Relaxed structures from a DFT study of HfO2 (P21/c); baddeleyite structure, axes a < b < c, β = 100°, in tension along [10-1]

They can include metastable forms, forms that only their symmetry keeps from distorting, and reference structures, such as a clean host or a free molecule. Many lattices were held, and may come from another functional.

The crystal (HfO2), relaxed in r2SCAN with its tensile strain held at 1% and its other strains free:
{"group": "P2_1/c", "cell": {"a": 5.135, "b": 5.16, "c": 5.308, "beta": 100.16}, "sites": [["Hf", "4e", 0.2237, 0.5423, 0.7926], ["O", "4e", 0.0514, 0.2431, 0.021], ["O", "4e", 0.4324, 0.6702, 0.1532]]}

The crystal (HfO2), relaxed in r2SCAN with its tensile strain held at 2.5% and its other strains free:
{"group": "P2_1/c", "cell": {"a": 5.177, "b": 5.13, "c": 5.345, "beta": 101.16}, "sites": [["Hf", "4e", 0.2241, 0.543, 0.7929], ["O", "4e", 0.0501, 0.2447, 0.022], ["O", "4e", 0.4368, 0.678, 0.1476]]}

The crystal (HfO2), relaxed in r2SCAN with its tensile strain held at 5% and its other strains free:
{"group": "P2_1/c", "cell": {"a": 5.247, "b": 5.087, "c": 5.399, "beta": 102.93}, "sites": [["Hf", "4e", 0.2248, 0.5443, 0.2932], ["O", "4e", 0.0482, 0.2468, 0.5221], ["O", "4e", 0.4419, 0.6866, 0.6423]]}

The crystal (HfO2), relaxed in r2SCAN with its tensile strain held at 7.5% and its other strains free:
{"group": "P2_1/c", "cell": {"a": 5.321, "b": 5.05, "c": 5.447, "beta": 104.69}, "sites": [["Hf", "4e", 0.2253, 0.5449, 0.2935], ["O", "4e", 0.0473, 0.2486, 0.5207], ["O", "4e", 0.4447, 0.6913, 0.6401]]}

The crystal (HfO2), relaxed in r2SCAN with its tensile strain held at 10% and its other strains free:
{"group": "P2_1/c", "cell": {"a": 5.4, "b": 5.014, "c": 5.49, "beta": 106.47}, "sites": [["Hf", "4e", 0.2742, 0.0422, 0.2054], ["O", "4e", 0.0544, 0.195, 0.8619], ["O", "4e", 0.4502, 0.7494, 0.9892]]}

The crystal (HfO2), relaxed in r2SCAN with its tensile strain held at 12.5% and its other strains free:
{"group": "P2_1/c", "cell": {"a": 5.489, "b": 4.967, "c": 5.541, "beta": 107.98}, "sites": [["Hf", "4e", 0.2294, 0.5319, 0.2926], ["O", "4e", 0.0609, 0.2458, 0.4844], ["O", "4e", 0.4405, 0.6978, 0.6324]]}

The crystal (HfO2), relaxed in r2SCAN with its tensile strain held at 8.75% and its other strains free:
{"group": "P2_1/c", "cell": {"a": 5.359, "b": 5.032, "c": 5.47, "beta": 105.58}, "sites": [["Hf", "4e", 0.2745, 0.0445, 0.2062], ["O", "4e", 0.0544, 0.1934, 0.8608], ["O", "4e", 0.4524, 0.7492, 0.982]]}

The crystal (HfO2), relaxed in r2SCAN with its tensile strain held at 11.25% and its other strains free:
{"group": "P2_1/c", "cell": {"a": 5.442, "b": 4.988, "c": 5.514, "beta": 107.28}, "sites": [["Hf", "4e", 0.2266, 0.5383, 0.296], ["O", "4e", 0.0528, 0.2492, 0.5003], ["O", "4e", 0.4451, 0.6974, 0.6361]]}

The crystal (HfO2), relaxed in r2SCAN with its tensile strain held at 10.42% and its other strains free:
{"group": "P2_1/c", "cell": {"a": 5.414, "b": 5.003, "c": 5.497, "beta": 106.76}, "sites": [["Hf", "4e", 0.226, 0.541, 0.2954], ["O", "4e", 0.0506, 0.2495, 0.5071], ["O", "4e", 0.4456, 0.696, 0.6377]]}

The crystal (HfO2), relaxed in PBEsol with its tensile strain held at 1% and its other strains free:
{"group": "P2_1/c", "cell": {"a": 5.123, "b": 5.158, "c": 5.292, "beta": 100.3}, "sites": [["Hf", "4e", 0.2229, 0.5434, 0.2926], ["O", "4e", 0.052, 0.2428, 0.52], ["O", "4e", 0.4317, 0.6676, 0.6555]]}

The crystal (HfO2), relaxed in PBEsol with its tensile strain held at 2.5% and its other strains free:
{"group": "P2_1/c", "cell": {"a": 5.165, "b": 5.129, "c": 5.329, "beta": 101.3}, "sites": [["Hf", "4e", 0.2233, 0.544, 0.293], ["O", "4e", 0.0507, 0.2444, 0.5209], ["O", "4e", 0.4362, 0.6752, 0.6502]]}

The crystal (HfO2), relaxed in PBEsol with its tensile strain held at 5% and its other strains free:
{"group": "P2_1/c", "cell": {"a": 5.236, "b": 5.084, "c": 5.383, "beta": 103.04}, "sites": [["Hf", "4e", 0.224, 0.5451, 0.2934], ["O", "4e", 0.0488, 0.2467, 0.5211], ["O", "4e", 0.4417, 0.6845, 0.6446]]}

The crystal (HfO2), relaxed in PBEsol with its tensile strain held at 7.5% and its other strains free:
{"group": "P2_1/c", "cell": {"a": 5.309, "b": 5.045, "c": 5.434, "beta": 104.79}, "sites": [["Hf", "4e", 0.2247, 0.546, 0.2936], ["O", "4e", 0.0475, 0.2487, 0.5204], ["O", "4e", 0.4448, 0.6899, 0.642]]}

The crystal (HfO2), relaxed in PBEsol with its tensile strain held at 10% and its other strains free:
{"group": "P2_1/c", "cell": {"a": 5.386, "b": 5.009, "c": 5.481, "beta": 106.52}, "sites": [["Hf", "4e", 0.2254, 0.5449, 0.2939], ["O", "4e", 0.0483, 0.2499, 0.0153], ["O", "4e", 0.4466, 0.6944, 0.6398]]}

The crystal (HfO2), relaxed in PBEsol with its tensile strain held at 12.5% and its other strains free:
{"group": "P2_1/c", "cell": {"a": 5.47, "b": 4.964, "c": 5.531, "beta": 108.12}, "sites": [["Hf", "4e", 0.2272, 0.5366, 0.2952], ["O", "4e", 0.0558, 0.2488, 0.494], ["O", "4e", 0.4442, 0.6966, 0.6367]]}

The crystal (HfO2), relaxed in PBEsol with its tensile strain held at 8.75% and its other strains free:
{"group": "P2_1/c", "cell": {"a": 5.347, "b": 5.026, "c": 5.458, "beta": 105.66}, "sites": [["Hf", "4e", 0.225, 0.5454, 0.2939], ["O", "4e", 0.0478, 0.2494, 0.5179], ["O", "4e", 0.4459, 0.6924, 0.6408]]}

The crystal (HfO2), relaxed in PBEsol with its tensile strain held at 11.87% and its other strains free:
{"group": "P2_1/c", "cell": {"a": 5.448, "b": 4.975, "c": 5.516, "beta": 107.77}, "sites": [["Hf", "4e", 0.2262, 0.5394, 0.7959], ["O", "4e", 0.0528, 0.2499, 0.0007], ["O", "4e", 0.4456, 0.6962, 0.1383]]}

The crystal (HfO2), relaxed in PBEsol with its tensile strain held at 11.25% and its other strains free:
{"group": "P2_1/c", "cell": {"a": 5.428, "b": 4.985, "c": 5.502, "beta": 107.38}, "sites": [["Hf", "4e", 0.2258, 0.5411, 0.7955], ["O", "4e", 0.0515, 0.2499, 0.5052], ["O", "4e", 0.446, 0.6956, 0.1391]]}

The crystal (HfO2), relaxed in RPBE with its tensile strain held at 1% and its other strains free:
{"group": "P2_1/c", "cell": {"a": 5.227, "b": 5.222, "c": 5.415, "beta": 100.46}, "sites": [["Hf", "4e", 0.2251, 0.5442, 0.7919], ["O", "4e", 0.0486, 0.2438, 0.0257], ["O", "4e", 0.4365, 0.6775, 0.1465]]}

The crystal (HfO2), relaxed in RPBE with its tensile strain held at 2.5% and its other strains free:
{"group": "P2_1/c", "cell": {"a": 5.269, "b": 5.2, "c": 5.446, "beta": 101.56}, "sites": [["Hf", "4e", 0.2255, 0.5453, 0.7918], ["O", "4e", 0.0473, 0.2449, 0.0266], ["O", "4e", 0.4392, 0.6815, 0.144]]}

The crystal (HfO2), relaxed in RPBE with its tensile strain held at 5% and its other strains free:
{"group": "P2_1/c", "cell": {"a": 5.34, "b": 5.172, "c": 5.502, "beta": 103.33}, "sites": [["Hf", "4e", 0.2264, 0.5482, 0.7903], ["O", "4e", 0.0443, 0.2461, 0.0303], ["O", "4e", 0.4432, 0.6867, 0.1407]]}

The crystal (HfO2), relaxed in RPBE with its tensile strain held at 7.5% and its other strains free:
{"group": "P2_1/c", "cell": {"a": 5.337, "b": 5.366, "c": 5.667, "beta": 104.57}, "sites": [["Hf", "4e", 0.2498, 0.5756, 0.2503], ["O", "4e", 0.0112, 0.7116, 0.8988], ["O", "4e", 0.4879, 0.7111, 0.6019]]}

The crystal (HfO2), relaxed in RPBE with its tensile strain held at 3.75% and its other strains free:
{"group": "P2_1/c", "cell": {"a": 5.305, "b": 5.185, "c": 5.473, "beta": 102.45}, "sites": [["Hf", "4e", 0.2259, 0.5467, 0.7912], ["O", "4e", 0.0458, 0.2456, 0.0283], ["O", "4e", 0.4413, 0.6844, 0.1421]]}

The crystal (HfO2), relaxed in RPBE with its tensile strain held at 4.37% and its other strains free:
{"group": "P2_1/c", "cell": {"a": 5.322, "b": 5.178, "c": 5.487, "beta": 102.9}, "sites": [["Hf", "4e", 0.2261, 0.5473, 0.2909], ["O", "4e", 0.0451, 0.2459, 0.5291], ["O", "4e", 0.4422, 0.6856, 0.6414]]}

The crystal (HfO2), relaxed in RPBE with its tensile strain held at 6.25% and its other strains free:
{"group": "P2_1/c", "cell": {"a": 5.306, "b": 5.339, "c": 5.637, "beta": 103.67}, "sites": [["Hf", "4e", 0.2464, 0.5719, 0.7546], ["O", "4e", 0.0023, 0.72, 0.4085], ["O", "4e", 0.4823, 0.7105, 0.1036]]}

The crystal (HfO2), relaxed in RPBE with its tensile strain held at 5.94% and its other strains free:
{"group": "P2_1/c", "cell": {"a": 5.363, "b": 5.177, "c": 5.536, "beta": 103.87}, "sites": [["Hf", "4e", 0.2279, 0.5527, 0.7861], ["O", "4e", 0.0395, 0.2454, 0.0404], ["O", "4e", 0.4455, 0.6884, 0.1379]]}

The crystal (HfO2), relaxed in RPBE with its tensile strain held at 5.63% and its other strains free:
{"group": "P2_1/c", "cell": {"a": 5.357, "b": 5.171, "c": 5.52, "beta": 103.73}, "sites": [["Hf", "4e", 0.2271, 0.5503, 0.7884], ["O", "4e", 0.042, 0.246, 0.0349], ["O", "4e", 0.4444, 0.6877, 0.1394]]}
